Relaxed structures from a DFT study of the N vacancy at the threading mixed (a+c) dislocation in AlN (P63mc)

They can include metastable forms and reference structures, such as a clean host or a free molecule. Learned potentials proposed many of the starting structures, and made any amorphous part.

The defect in the dipole's cell (Al336N335, charge -2, net moment 1 μB), relaxed in r2SCAN:
671
Lattice="18.421 -18.8895 1.8583 18.7425 18.8895 -2.6399 0 0 9.9566" pbc="T T T"
N 21.311 8.989 -1.514
N 22.902 11.655 -1.52
Al 27.486 7.222 -1.388
N 19.838 11.71 -1.395
N 16.706 11.783 -1.446
Al 25.937 9.846 -1.25
Al 13.478 9.996 -1.206
N 18.537 14.438 -1.168
N 21.598 14.379 -1.236
N 15.411 14.577 -1.191
Al 24.434 7.199 -1.07
Al 26.074 4.558 -1.04
Al 15.1 7.239 -1.02
Al 22.874 9.871 -0.982
Al 24.468 12.517 -0.993
Al 18.247 7.239 -0.889
Al 21.361 7.208 -0.906
Al 19.779 9.908 -0.876
Al 16.638 9.962 -0.944
Al 15.132 12.73 -0.912
N 20.434 17.11 -0.913
Al 27.907 1.978 -0.782
Al 16.825 4.538 -0.81
Al 19.95 4.531 -0.778
Al 23.034 4.517 -0.847
Al 21.412 12.574 -0.789
N 17.364 17.193 -0.849
Al 24.842 1.836 -0.697
Al 18.302 12.622 -0.747
Al 34.523 1.02 -0.552
Al 31.409 1.186 -0.626
Al 18.67 1.833 -0.593
Al 21.758 1.823 -0.622
Al 26.643 -0.834 -0.454
Al 29.604 -0.6 -0.529
Al 20.117 15.295 -0.513
Al 17.04 15.364 -0.473
N 31.874 4.671 -0.255
Al 18.949 18.026 -0.192
Al 28.541 -3.537 -0.127
Al 9.448 0.46 -0.068
Al 33.41 3.697 -0.044
N 7.092 4.405 -0.017
Al 6.567 0.781 0.073
Al 3.514 0.872 0.099
Al 13.174 -3.679 0.245
Al 30.285 -6.116 0.31
N 8.819 7.073 0.268
Al 5.432 3.536 0.4
N 29.001 4.61 0.362
N 10.372 9.862 0.368
N 10.376 4.266 0.467
N 27.443 7.233 0.491
Al 8.623 3.438 0.599
N 11.96 7.116 0.616
N 25.901 9.872 0.635
Al 11.765 -6.379 0.727
N 8.73 -4.675 0.655
Al 7.184 6.2 0.685
N 13.513 9.965 0.714
N 7.178 -7.285 0.814
Al 30.572 3.81 0.783
N 26.06 4.544 0.842
N 24.417 7.203 0.818
N 13.674 4.421 0.947
Al 29.022 6.371 0.914
N 15.12 7.214 0.894
N 22.855 9.886 0.91
N 24.423 12.556 0.894
Al 10.253 -9.031 0.998
Al 10.281 -3.88 1.024
N 23.042 4.507 1.046
Al 10.361 6.131 1.014
N 18.263 7.227 1.016
N 21.364 7.205 0.99
N 19.781 9.913 1.024
N 16.66 9.953 0.967
N 15.167 12.729 1.007
N 32.741 -1.476 1.08
N 27.937 1.923 1.107
N 16.847 4.512 1.098
N 19.967 4.517 1.123
Al 11.928 8.991 1.136
Al 27.472 8.989 1.061
N 21.387 12.599 1.109
Al 8.747 -6.423 1.225
N 5.845 -4.582 1.196
N 24.86 1.816 1.204
N 18.302 12.635 1.157
N 31.398 1.411 1.264
N 12.499 1.621 1.322
N 15.598 1.775 1.304
N 18.689 1.813 1.309
N 21.775 1.808 1.278
Al 25.984 6.328 1.321
Al 13.497 11.84 1.28
N 26.644 -0.853 1.442
N 29.586 -0.589 1.355
N 34.525 1.084 1.35
Al 27.632 3.713 1.397
Al 13.551 6.279 1.393
Al 24.409 8.976 1.388
Al 15.059 9.06 1.437
N 20.086 15.335 1.384
N 17.044 15.393 1.422
Al 32.445 -3.285 1.52
N 7.812 -1.973 1.516
N 20.496 -0.899 1.506
N 23.572 -0.898 1.473
Al 12.155 3.455 1.527
Al 22.924 6.304 1.548
N 4.756 -1.836 1.639
N 11.318 -1.33 1.636
N 14.341 -0.987 1.633
N 17.42 -0.908 1.556
Al 24.615 3.622 1.634
Al 16.702 6.339 1.586
Al 19.828 6.326 1.633
Al 18.206 9.038 1.588
Al 21.327 8.994 1.568
Al 22.916 11.649 1.568
Al 16.673 11.764 1.622
N 22.324 -14.391 1.725
N 19.209 -3.607 1.734
N 22.286 -3.614 1.688
N 25.383 -3.598 1.706
Al 15.314 3.6 1.704
Al 21.541 3.616 1.741
Al 19.83 11.695 1.684
N 18.914 18.074 1.703
N 19.212 -14.332 1.759
Al 7.401 -3.753 1.754
N 28.521 -3.522 1.786
Al 34.331 -0.744 1.764
N 9.42 0.49 1.795
Al 26.463 0.968 1.846
Al 18.441 3.629 1.764
N 33.384 3.793 1.829
Al 21.583 14.357 1.848
N 16.151 -14.269 1.929
N 20.921 -11.689 1.877
N 24.064 -11.749 1.915
N 22.523 -9.029 1.909
N 20.906 -6.317 1.85
N 24.018 -6.332 1.855
N 16.155 -3.627 1.861
Al 31.343 -0.54 1.857
Al 23.36 0.914 1.909
Al 29.552 1.292 1.91
Al 18.519 14.407 1.908
Al 15.393 14.524 1.901
Al 18.864 -17.962 2.01
N 17.826 -11.645 1.993
N 25.662 -9.054 2
N 19.411 -8.993 1.956
N 17.822 -6.305 1.957
N 27.155 -6.299 1.972
Al 4.422 -3.645 2.018
N 6.574 0.818 1.962
Al 14.123 0.847 2.004
N 3.531 0.901 1.997
Al 17.187 0.91 1.979
Al 20.268 0.914 1.954
N 16.331 -8.979 2.144
N 13.147 -3.755 2.11
Al 22.075 -1.799 2.146
Al 25.165 -1.777 2.128
Al 28.269 -1.693 2.101
Al 33.03 2.01 2.097
Al 20.735 -15.293 2.244
N 14.767 -6.34 2.194
N 30.338 -6.242 2.227
Al 18.997 -1.795 2.19
Al 11.179 0.531 2.177
Al 17.341 17.146 2.223
Al 20.405 17.082 2.164
Al 17.669 -15.246 2.343
N 14.763 -11.609 2.278
Al 20.777 -4.507 2.348
Al 23.872 -4.507 2.337
Al 15.935 -1.816 2.278
Al 9.489 -1.472 2.341
Al 6.362 -1.017 2.303
N 5.452 3.568 2.307
Al 22.464 -12.621 2.427
Al 17.719 -4.502 2.445
Al 27.005 -4.452 2.41
Al 12.895 -1.966 2.401
Al 3.273 -0.921 2.381
Al 19.367 -12.579 2.471
Al 20.966 -9.906 2.505
Al 24.083 -9.94 2.525
N 13.26 -8.977 2.469
Al 19.384 -7.201 2.515
Al 22.476 -7.218 2.459
Al 25.608 -7.216 2.523
N 8.638 3.439 2.491
Al 17.888 -9.881 2.63
N 11.714 -6.347 2.605
N 30.427 3.735 2.557
N 7.204 6.209 2.593
Al 16.311 -12.539 2.674
N 11.723 -11.608 2.696
Al 27.224 -9.966 2.694
Al 16.333 -7.203 2.699
Al 28.759 -7.16 2.726
Al 14.71 -4.55 2.659
Al 30.145 -4.385 2.681
Al 8.2 1.601 2.657
Al 5.122 1.742 2.679
Al 2.045 1.806 2.704
N 10.154 -3.666 2.792
N 28.953 6.357 2.795
Al 14.833 -9.86 2.902
N 10.204 -9.005 2.879
Al 31.963 4.619 2.86
N 10.413 6.12 2.937
N 27.422 8.972 2.945
Al 13.292 -7.215 3.027
Al 7.093 4.371 3.046
Al 13.292 -12.497 3.075
N 8.694 -6.368 3.104
Al 11.708 -4.561 3.12
N 11.966 8.957 3.054
N 25.928 6.301 3.209
N 13.541 11.821 3.193
Al 11.784 -9.868 3.29
N 32.489 -3.247 3.33
N 27.527 3.652 3.265
N 13.583 6.253 3.304
Al 8.79 7.072 3.331
N 15.088 9.045 3.349
N 24.371 8.962 3.278
N 12.141 3.456 3.42
N 22.884 6.282 3.444
Al 10.341 9.875 3.44
Al 10.264 -7.259 3.471
N 24.546 3.587 3.527
Al 29.089 4.606 3.474
N 16.703 6.319 3.492
N 19.806 6.308 3.534
N 18.211 9.034 3.494
N 21.311 8.989 3.465
N 22.902 11.655 3.458
N 16.703 11.78 3.538
N 7.303 -3.667 3.618
N 34.304 -0.703 3.648
N 15.295 3.573 3.611
N 21.493 3.587 3.641
Al 10.415 4.303 3.55
Al 27.485 7.223 3.59
N 19.839 11.709 3.584
N 31.35 -0.541 3.726
N 26.411 0.937 3.75
N 18.408 3.601 3.668
Al 11.944 7.142 3.677
Al 25.937 9.847 3.729
N 21.599 14.379 3.742
Al 8.85 -4.633 3.774
N 23.306 0.882 3.81
N 29.524 1.266 3.799
Al 13.479 9.996 3.772
N 18.543 14.437 3.809
N 15.439 14.562 3.809
N 18.878 -17.929 3.911
Al 7.225 -7.269 3.912
N 4.362 -3.597 3.908
N 14.097 0.808 3.899
N 17.15 0.875 3.878
N 20.222 0.881 3.855
Al 26.071 4.561 3.939
Al 24.433 7.2 3.909
N 22.027 -1.83 4.047
N 25.116 -1.804 4.03
N 28.221 -1.713 4
N 33.023 2.056 3.979
Al 13.65 4.473 4.008
Al 15.1 7.238 3.959
Al 22.873 9.871 3.997
Al 16.637 9.961 4.039
Al 24.467 12.518 3.985
N 20.75 -15.266 4.146
N 18.951 -1.829 4.089
N 11.16 0.557 4.052
Al 23.032 4.518 4.131
Al 18.247 7.239 4.09
Al 21.361 7.208 4.072
Al 19.779 9.909 4.103
Al 15.131 12.731 4.099
N 20.436 17.11 4.065
N 17.37 17.188 4.124
N 17.673 -15.208 4.236
N 20.732 -4.532 4.246
N 23.821 -4.534 4.239
N 15.891 -1.857 4.173
Al 32.72 -1.64 4.189
N 9.435 -1.373 4.241
N 6.309 -0.961 4.204
Al 27.891 1.991 4.201
Al 16.825 4.538 4.168
Al 19.949 4.531 4.201
Al 18.302 12.624 4.23
Al 21.412 12.574 4.19
N 22.47 -12.602 4.328
Al 5.858 -4.604 4.294
N 17.669 -4.532 4.337
N 26.915 -4.485 4.31
N 12.876 -2.022 4.279
N 3.226 -0.871 4.279
Al 24.837 1.837 4.282
N 19.363 -12.559 4.366
N 20.953 -9.901 4.404
N 24.08 -9.944 4.431
N 19.351 -7.212 4.41
N 22.451 -7.232 4.361
N 25.589 -7.242 4.432
Al 29.59 -0.574 4.444
Al 34.511 1.012 4.421
Al 31.396 1.223 4.368
Al 12.501 1.693 4.392
Al 15.583 1.809 4.378
Al 18.669 1.833 4.385
Al 21.756 1.823 4.356
N 17.863 -9.873 4.521
N 14.644 -4.587 4.542
N 29.923 -4.534 4.475
Al 26.638 -0.832 4.523
N 8.151 1.663 4.547
Al 20.118 15.295 4.467
Al 17.041 15.362 4.505
Al 17.389 -17.017 4.643
N 16.294 -12.51 4.56
N 27.231 -9.998 4.608
N 16.286 -7.216 4.587
N 28.736 -7.243 4.633
Al 7.757 -2.046 4.615
Al 17.407 -0.883 4.635
Al 20.481 -0.883 4.585
Al 23.559 -0.882 4.552
N 5.085 1.79 4.577
N 2.006 1.851 4.602
Al 4.723 -1.867 4.718
Al 11.29 -1.208 4.731
Al 14.33 -0.942 4.709
N 31.88 4.682 4.727
Al 19.247 -14.367 4.843
Al 22.343 -14.419 4.8
N 14.793 -9.86 4.786
Al 19.2 -3.59 4.815
Al 22.27 -3.6 4.766
Al 25.355 -3.581 4.783
Al 18.95 18.025 4.784
N 13.233 -7.24 4.91
Al 20.904 -6.306 4.928
Al 24.009 -6.316 4.927
Al 16.157 -3.601 4.947
Al 28.483 -3.537 4.87
Al 9.448 0.46 4.91
Al 33.411 3.701 4.938
Al 16.209 -14.308 5.022
N 13.251 -12.491 4.952
Al 24.06 -11.756 4.985
Al 20.937 -11.701 4.956
Al 19.426 -8.991 5.038
Al 22.523 -9.023 4.984
Al 17.831 -6.293 5.041
Al 27.145 -6.273 5.03
N 11.621 -4.639 4.988
N 7.091 4.404 4.961
Al 17.863 -11.659 5.08
Al 25.649 -9.045 5.067
Al 6.566 0.781 5.051
Al 3.512 0.871 5.078
N 11.736 -9.883 5.172
Al 16.36 -8.977 5.233
Al 13.174 -3.679 5.223
N 8.817 7.07 5.247
Al 14.79 -6.321 5.288
Al 30.257 -6.161 5.3
N 28.986 4.624 5.335
Al 14.82 -11.627 5.371
N 10.205 -7.288 5.351
Al 5.431 3.536 5.378
N 10.376 4.265 5.445
N 10.363 9.853 5.351
N 27.439 7.238 5.47
Al 13.304 -8.991 5.564
N 8.73 -4.675 5.634
Al 8.623 3.438 5.577
N 11.96 7.114 5.594
N 25.899 9.873 5.613
Al 11.764 -6.379 5.705
Al 7.183 6.198 5.664
N 13.511 9.967 5.691
Al 11.781 -11.634 5.795
N 7.178 -7.284 5.792
Al 30.56 3.848 5.752
N 26.059 4.544 5.822
N 24.415 7.204 5.796
N 13.674 4.422 5.926
Al 29.017 6.38 5.893
N 15.12 7.217 5.873
N 22.853 9.886 5.889
N 16.652 9.971 5.948
N 24.422 12.557 5.873
Al 10.253 -9.031 5.976
Al 10.281 -3.88 6.002
N 23.041 4.507 6.025
Al 10.361 6.13 5.992
N 18.261 7.232 5.995
N 21.362 7.206 5.969
Al 27.471 8.993 6.04
N 19.779 9.916 6.002
N 15.132 12.775 6.009
N 32.736 -1.551 6.101
N 27.936 1.926 6.09
N 16.847 4.514 6.077
N 19.966 4.519 6.102
Al 11.927 8.991 6.112
N 18.297 12.644 6.134
N 21.386 12.6 6.087
Al 8.747 -6.423 6.204
N 5.846 -4.581 6.174
N 24.858 1.817 6.182
N 29.57 -0.587 6.325
N 34.523 1.075 6.319
N 31.412 1.376 6.262
N 12.499 1.621 6.301
N 15.598 1.776 6.282
N 18.688 1.814 6.288
N 21.774 1.808 6.257
Al 25.983 6.329 6.3
Al 13.473 11.846 6.255
N 26.636 -0.851 6.419
Al 27.632 3.716 6.381
Al 13.551 6.28 6.371
Al 24.407 8.977 6.367
Al 15.056 9.066 6.416
N 20.088 15.336 6.364
N 17.063 15.419 6.402
N 17.355 -16.971 6.537
Al 32.371 -3.377 6.531
N 7.812 -1.973 6.494
N 17.419 -0.907 6.535
N 20.495 -0.899 6.485
N 23.569 -0.898 6.451
Al 12.155 3.455 6.505
Al 22.923 6.304 6.527
Al 21.325 8.996 6.546
Al 22.915 11.649 6.546
N 4.757 -1.836 6.617
N 11.318 -1.33 6.614
N 14.341 -0.986 6.612
Al 24.613 3.622 6.612
Al 16.701 6.341 6.565
Al 19.826 6.328 6.611
Al 18.201 9.047 6.566
Al 16.657 11.797 6.602
N 22.323 -14.392 6.704
N 19.211 -14.334 6.738
Al 7.401 -3.753 6.732
N 19.208 -3.606 6.713
N 22.282 -3.615 6.667
N 25.371 -3.599 6.687
Al 34.333 -0.758 6.722
Al 15.314 3.601 6.683
Al 18.44 3.63 6.742
Al 21.54 3.617 6.72
Al 19.825 11.698 6.661
N 18.928 18.081 6.681
N 20.905 -6.317 6.829
N 24.013 -6.332 6.833
N 16.155 -3.626 6.839
N 28.476 -3.513 6.764
Al 31.329 -0.579 6.816
N 9.42 0.49 6.773
Al 26.463 0.969 6.825
N 33.386 3.784 6.81
Al 21.584 14.357 6.827
N 16.152 -14.267 6.908
N 24.063 -11.751 6.893
N 20.92 -11.69 6.855
N 19.411 -8.993 6.935
N 22.522 -9.029 6.888
N 17.822 -6.304 6.935
N 27.146 -6.301 6.946
N 6.574 0.818 6.94
Al 20.268 0.914 6.933
Al 23.359 0.914 6.887
Al 29.562 1.288 6.884
Al 18.518 14.41 6.887
Al 15.341 14.693 6.861
Al 18.858 -17.966 6.988
N 17.827 -11.645 6.972
N 25.659 -9.056 6.978
Al 4.422 -3.644 6.996
Al 14.123 0.847 6.982
N 3.532 0.901 6.976
Al 17.187 0.911 6.957
N 16.331 -8.978 7.122
N 13.147 -3.755 7.088
Al 22.073 -1.799 7.124
Al 25.162 -1.777 7.107
Al 28.26 -1.69 7.081
Al 33.034 1.997 7.072
Al 20.412 17.082 7.143
Al 20.733 -15.295 7.223
N 14.767 -6.339 7.172
N 30.303 -6.279 7.204
Al 18.997 -1.795 7.169
Al 11.179 0.531 7.155
Al 17.361 17.16 7.201
Al 17.667 -15.249 7.321
N 14.765 -11.605 7.255
Al 20.775 -4.507 7.327
Al 23.867 -4.508 7.317
Al 15.934 -1.816 7.256
Al 9.489 -1.471 7.319
Al 6.363 -1.016 7.281
N 5.452 3.569 7.285
Al 19.366 -12.58 7.45
Al 22.463 -12.622 7.405
N 13.261 -8.976 7.447
Al 22.474 -7.22 7.437
Al 17.718 -4.502 7.423
Al 26.994 -4.455 7.391
Al 12.895 -1.965 7.379
Al 3.274 -0.92 7.358
Al 20.965 -9.906 7.484
Al 24.081 -9.941 7.503
Al 19.383 -7.201 7.493
Al 25.603 -7.218 7.498
Al 30.165 -4.371 7.55
N 8.638 3.44 7.469
N 30.424 3.729 7.521
Al 17.888 -9.881 7.608
N 11.714 -6.347 7.583
Al 14.71 -4.55 7.637
Al 8.2 1.601 7.635
N 7.205 6.211 7.572
Al 16.311 -12.538 7.652
N 11.722 -11.605 7.675
Al 27.218 -9.972 7.674
Al 16.332 -7.203 7.677
Al 28.743 -7.17 7.708
Al 5.122 1.743 7.657
Al 2.044 1.806 7.681
N 10.154 -3.666 7.77
Al 31.962 4.61 7.835
N 28.954 6.353 7.775
Al 14.834 -9.858 7.88
N 10.203 -9.003 7.857
N 10.413 6.122 7.915
N 27.423 8.971 7.924
Al 13.292 -7.214 8.005
Al 7.094 4.372 8.025
N 11.966 8.96 8.029
Al 13.294 -12.488 8.055
N 8.693 -6.368 8.082
Al 11.708 -4.56 8.099
N 27.534 3.648 8.249
N 25.929 6.3 8.187
N 13.539 11.818 8.171
Al 11.784 -9.865 8.269
N 13.583 6.254 8.282
Al 8.791 7.076 8.31
N 15.087 9.046 8.328
N 24.372 8.961 8.256
Al 10.264 -7.258 8.45
N 12.141 3.456 8.398
N 22.884 6.281 8.422
Al 10.347 9.888 8.416
N 24.549 3.586 8.505
Al 10.415 4.304 8.528
Al 29.097 4.601 8.458
N 16.703 6.319 8.471
N 19.807 6.308 8.512
N 18.211 9.035 8.47
N 7.303 -3.667 8.597
N 34.342 -0.678 8.604
N 15.295 3.574 8.59
N 18.408 3.601 8.647
N 21.494 3.587 8.62
N 31.357 -0.618 8.684
N 26.417 0.935 8.728
Al 11.943 7.145 8.655
Al 8.85 -4.633 8.752
N 20.223 0.881 8.834
N 23.309 0.881 8.789
N 29.542 1.238 8.775
N 18.877 -17.93 8.888
Al 7.224 -7.268 8.89
N 4.362 -3.596 8.887
N 14.097 0.808 8.877
N 17.151 0.875 8.856
N 22.03 -1.83 9.025
N 25.122 -1.806 9.01
N 28.227 -1.716 8.985
N 11.16 0.557 9.03
N 33.026 2.04 8.954
Al 13.65 4.473 8.986
N 20.75 -15.266 9.124
N 18.952 -1.829 9.067
N 17.672 -15.212 9.213
N 20.736 -4.532 9.225
N 23.832 -4.533 9.22
N 15.892 -1.857 9.152
Al 32.801 -1.633 9.151
N 9.435 -1.373 9.22
N 6.311 -0.961 9.182
N 19.362 -12.56 9.345
N 22.47 -12.602 9.307
N 22.453 -7.232 9.339
Al 5.858 -4.603 9.272
N 17.671 -4.533 9.316
N 26.95 -4.486 9.297
N 12.876 -2.022 9.257
N 3.231 -0.87 9.257
N 20.953 -9.901 9.382
N 24.081 -9.943 9.409
N 19.351 -7.212 9.388
N 25.592 -7.24 9.41
N 30.04 -4.469 9.402
Al 12.502 1.693 9.37
Al 15.584 1.81 9.356
N 16.294 -12.512 9.538
N 17.862 -9.874 9.5
N 14.645 -4.587 9.52
Al 23.563 -0.883 9.53
N 8.152 1.663 9.526
Al 17.386 -17.022 9.618
N 27.234 -9.992 9.589
N 16.286 -7.217 9.565
N 28.748 -7.215 9.621
Al 7.758 -2.046 9.594
Al 17.408 -0.883 9.613
Al 20.483 -0.883 9.563
N 5.087 1.79 9.555
N 2.01 1.853 9.58
Al 22.276 -3.6 9.744
Al 4.726 -1.867 9.696
Al 11.29 -1.208 9.71
Al 14.331 -0.942 9.688
Al 19.246 -14.368 9.821
Al 22.343 -14.419 9.779
N 14.793 -9.861 9.765
Al 19.202 -3.591 9.793
Al 25.373 -3.582 9.76
N 13.251 -12.495 9.932
Al 20.936 -11.701 9.934
N 13.233 -7.241 9.888
Al 20.905 -6.306 9.907
Al 24.011 -6.316 9.906
Al 16.158 -3.601 9.925
Al 16.209 -14.311 10
Al 24.061 -11.755 9.963
Al 19.425 -8.991 10.017
Al 22.523 -9.023 9.963
Al 25.649 -9.043 10.047
Al 17.831 -6.293 10.019
Al 27.145 -6.273 10.015
N 11.621 -4.639 9.966
Al 17.862 -11.66 10.058
N 11.736 -9.885 10.15
Al 16.36 -8.978 10.211
N 10.206 -7.288 10.329
Al 14.79 -6.321 10.267
Al 14.82 -11.63 10.351
Al 13.304 -8.991 10.542
Al 11.783 -11.636 10.774
N 17.361 -16.966 11.515
